Relaxed point defects in TiMnAl (P3m1)

Each is one defect in a periodic cell, named by the atoms that it adds and removes. Nearby atoms may have rearranged, and its site needn't be the most stable one. Unless it was free, the lattice is the bulk crystal's, which may come from another functional.

One Ti vacancy (Al18Mn18Ti17, net moment 34.2 μB), relaxed in r2SCAN:
53
Lattice="6.5831 -3.8007 -5.4601 0 7.6015 -5.4601 6.5831 3.8007 5.4601" pbc="T T T"
Mn 6.583 1.239 -9.043
Mn 4.364 5.082 -9.043
Mn 8.802 5.082 -9.043
Al 6.583 3.801 -8.418
Mn 6.583 -1.186 -7.258
Mn 4.416 2.549 -7.257
Mn 8.75 2.549 -7.257
Mn 2.264 6.294 -7.258
Mn 6.583 6.303 -7.257
Mn 10.902 6.294 -7.258
Al 6.583 1.272 -6.35
Al 4.393 5.065 -6.35
Al 8.773 5.065 -6.35
Ti 6.583 3.801 -5.514
Ti 6.583 -1.295 -4.492
Ti 4.369 2.522 -4.507
Ti 8.797 2.522 -4.507
Ti 2.17 6.349 -4.492
Ti 10.996 6.349 -4.492
Ti 6.583 6.358 -4.507
Mn 6.583 1.269 -3.648
Mn 4.39 5.067 -3.648
Mn 8.776 5.067 -3.648
Mn 2.178 1.257 -3.526
Mn 10.988 1.257 -3.526
Mn 6.583 8.888 -3.526
Al 4.409 -0.001 -2.849
Al 8.757 -0.001 -2.849
Al 2.204 3.819 -2.849
Al 6.583 3.801 -2.79
Al 10.963 3.819 -2.849
Al 4.378 7.585 -2.849
Al 8.788 7.585 -2.849
Mn 4.342 2.507 -1.753
Mn 8.824 2.507 -1.753
Mn 6.583 6.388 -1.753
Al 6.583 1.253 -0.893
Al 4.376 5.075 -0.893
Al 8.79 5.075 -0.893
Al 1.895 1.094 -0.794
Al 11.272 1.094 -0.794
Al 6.583 9.215 -0.794
Ti 4.31 0.035 -0.096
Ti 8.856 0.035 -0.096
Ti 2.185 3.715 -0.096
Ti 10.981 3.715 -0.096
Ti 4.459 7.652 -0.096
Ti 8.707 7.652 -0.096
Ti 6.583 3.801 0.002
Ti 4.387 2.533 0.993
Ti 8.779 2.533 0.993
Ti 6.583 6.337 0.993
Al 6.583 3.801 2.786

One Mn vacancy (Al18Mn17Ti18, net moment 29.8 μB), relaxed in r2SCAN:
53
Lattice="6.5831 -3.8007 -5.4601 0 7.6015 -5.4601 6.5831 3.8007 5.4601" pbc="T T T"
Mn 6.601 1.301 -9.067
Mn 4.427 5.066 -9.067
Al 6.675 3.854 -8.276
Mn 6.579 -1.265 -7.191
Mn 4.41 2.546 -7.208
Mn 8.777 2.463 -7.182
Mn 2.194 6.33 -7.191
Mn 6.522 6.37 -7.182
Mn 11.033 6.37 -7.182
Al 8.777 5.068 -6.666
Al 6.569 1.281 -6.353
Al 4.394 5.049 -6.353
Ti 6.642 3.835 -5.518
Ti 10.913 3.835 -5.518
Ti 8.777 7.533 -5.518
Ti 6.64 -1.3 -4.466
Ti 4.407 2.545 -4.481
Ti 8.777 2.523 -4.466
Ti 6.574 6.34 -4.466
Ti 10.981 6.34 -4.466
Ti 2.194 6.401 -4.466
Mn 8.777 5.068 -3.72
Mn 6.603 1.234 -3.607
Mn 10.951 1.234 -3.607
Mn 4.37 5.102 -3.607
Mn 6.544 8.867 -3.607
Al 8.777 -0.106 -2.816
Al 4.37 0.011 -2.815
Al 2.194 3.779 -2.815
Al 6.59 3.805 -2.805
Al 10.965 3.805 -2.805
Al 8.777 7.594 -2.805
Al 4.297 7.655 -2.816
Mn 4.392 2.536 -1.731
Mn 8.777 2.509 -1.748
Mn 6.562 6.347 -1.748
Al 8.777 5.068 -0.972
Al 2.194 1.267 -0.915
Al 6.602 1.272 -0.893
Al 10.953 1.272 -0.893
Al 4.403 5.081 -0.893
Al 6.578 8.849 -0.893
Ti 4.419 -0.018 -0.067
Ti 2.194 3.836 -0.067
Ti 6.58 3.799 -0.034
Ti 10.975 3.799 -0.034
Ti 8.777 7.605 -0.034
Ti 4.331 2.501 0.994
Ti 8.777 2.512 0.98
Ti 6.564 6.345 0.98
Mn 8.777 5.068 1.786
Al 6.602 3.812 2.645
Ti 6.552 3.783 5.393

One Al vacancy (Al17Mn18Ti18, net moment 32.3 μB), relaxed in r2SCAN:
53
Lattice="6.5831 -3.8007 -5.4601 0 7.6015 -5.4601 6.5831 3.8007 5.4601" pbc="T T T"
Ti 6.583 3.801 -10.801
Mn 6.583 1.331 -8.999
Mn 4.445 5.035 -8.999
Mn 8.722 5.035 -8.999
Ti 6.583 3.801 -7.893
Mn 6.583 -1.219 -7.195
Mn 2.236 6.311 -7.195
Mn 10.931 6.311 -7.195
Al 6.583 1.473 -6.294
Al 4.568 4.965 -6.294
Al 8.599 4.965 -6.294
Ti 4.425 0.045 -5.535
Ti 8.742 0.045 -5.535
Ti 2.252 3.809 -5.535
Ti 10.915 3.809 -5.535
Ti 4.41 7.548 -5.535
Ti 8.757 7.548 -5.535
Ti 6.583 -1.22 -4.476
Ti 4.498 2.597 -4.516
Ti 8.669 2.597 -4.516
Ti 6.583 6.209 -4.516
Ti 2.235 6.311 -4.476
Ti 10.932 6.311 -4.476
Mn 6.583 1.229 -3.551
Mn 2.199 1.269 -3.641
Mn 10.968 1.269 -3.641
Mn 4.356 5.087 -3.551
Mn 8.811 5.087 -3.551
Mn 6.583 8.863 -3.641
Al 6.583 3.801 -2.865
Al 4.373 0.004 -2.829
Al 8.794 0.004 -2.829
Al 2.19 3.784 -2.829
Al 10.977 3.784 -2.829
Al 4.401 7.614 -2.829
Al 8.766 7.614 -2.829
Mn 6.583 -1.193 -1.798
Mn 4.403 2.542 -1.79
Mn 8.764 2.542 -1.79
Mn 2.258 6.298 -1.798
Mn 6.583 6.318 -1.79
Mn 10.908 6.298 -1.798
Al 2.191 1.265 -0.888
Al 6.583 1.286 -0.886
Al 10.976 1.265 -0.888
Al 4.406 5.058 -0.886
Al 8.761 5.058 -0.886
Al 6.583 8.873 -0.888
Ti 6.583 3.801 -0.005
Ti 4.374 2.525 0.973
Ti 8.793 2.525 0.973
Ti 6.583 6.352 0.973
Al 6.583 3.801 2.727
